Relaxed crystal structures

Sr2CuO2Br (R-3m), relaxed in PBE:
{"group": "R-3m", "cell": {"a": 4.067, "c": 28.682}, "sites": [["Sr", "6c", 0, 0, 0.2477], ["Cu", "3a", 0, 0, 0], ["O", "6c", 0, 0, 0.0633], ["Br", "3b", 0, 0, 0.5]]}

Sr2AuBrF2 (P4mm), relaxed in PBE:
{"group": "P4mm", "cell": {"a": 4.201, "c": 7.685}, "sites": [["Sr", "1a", 0, 0, 0.186], ["Sr", "1b", 0.5, 0.5, 0.8234], ["F", "2c", 0.5, 0, -0.0003], ["Au", "1b", 0.5, 0.5, 0.3722], ["Br", "1a", 0, 0, 0.643]]}

Sr3Lu2O5Br2 (I4/mmm), relaxed in PBE:
{"group": "I4/mmm", "cell": {"a": 4.307, "c": 25.536}, "sites": [["Sr", "2b", 0, 0, 0.5], ["Sr", "4e", 0, 0, 0.3488], ["Lu", "4e", 0, 0, 0.082], ["O", "2a", 0, 0, 0], ["O", "8g", 0, 0.5, 0.0933], ["Br", "4e", 0, 0, 0.2029]]}

SrBiO2Br (I4mm), relaxed in PBE:
{"group": "I4mm", "cell": {"a": 4.037, "c": 13.576}, "sites": [["O", "4b", 0, 0.5, 0.25], ["Bi", "2a", 0, 0, 0.323], ["Sr", "2a", 0, 0, 0.6464], ["Br", "2a", 0, 0, 1.0142]]}

SrAuOBr (Cmcm), relaxed in PBE:
{"group": "Cmcm", "cell": {"a": 4.224, "b": 16.744, "c": 6.134}, "sites": [["Au", "4a", 0, 0, 0], ["O", "4c", 0, 0.0798, 0.25], ["Sr", "4c", 0, 0.6517, 0.25], ["Br", "4c", 0, 0.2969, 0.25]]}

SrAuOBr (R3m), relaxed in PBE:
{"group": "R3m", "cell": {"a": 4.153, "c": 21.528}, "sites": [["Au", "3a", 0, 0, 0], ["O", "3a", 0, 0, 0.0933], ["Br", "3a", 0, 0, 0.8869], ["Sr", "3a", 0, 0, 0.4529]]}

SrLuO2Br (Cmcm), relaxed in PBE:
{"group": "Cmcm", "cell": {"a": 5.825, "b": 13.096, "c": 5.701}, "sites": [["Lu", "4c", 0, 0.0647, 0.25], ["Sr", "4c", 0, 0.4076, 0.25], ["Br", "4c", 0, 0.7482, 0.25], ["O", "8e", 0.232, 0, 0]]}

SrBiO2Br (P21/m), relaxed in PBE:
{"group": "P2_1/m", "cell": {"a": 8.01, "b": 4.309, "c": 7.177, "beta": 105.1}, "sites": [["Bi", "2e", 0.9091, 0.25, 0.1552], ["Sr", "2e", 0.4232, 0.25, 0.1758], ["O", "2e", 0.9095, 0.75, 0.0324], ["O", "2e", 0.3499, 0.75, 0.0101], ["Br", "2e", 0.7032, 0.75, 0.4413]]}

SrBiO2Br (C2/m), relaxed in PBE:
{"group": "C2/m", "cell": {"a": 13.946, "b": 4.153, "c": 8.057, "beta": 108.44}, "sites": [["Bi", "4i", 0.6681, 0, 0.8256], ["Sr", "4i", 0.6539, 0, 0.3248], ["O", "4i", 0.2412, 0, 0.8892], ["O", "4i", 0.2511, 0, 0.3569], ["Br", "2a", 0, 0, 0], ["Br", "2c", 0, 0, 0.5]]}
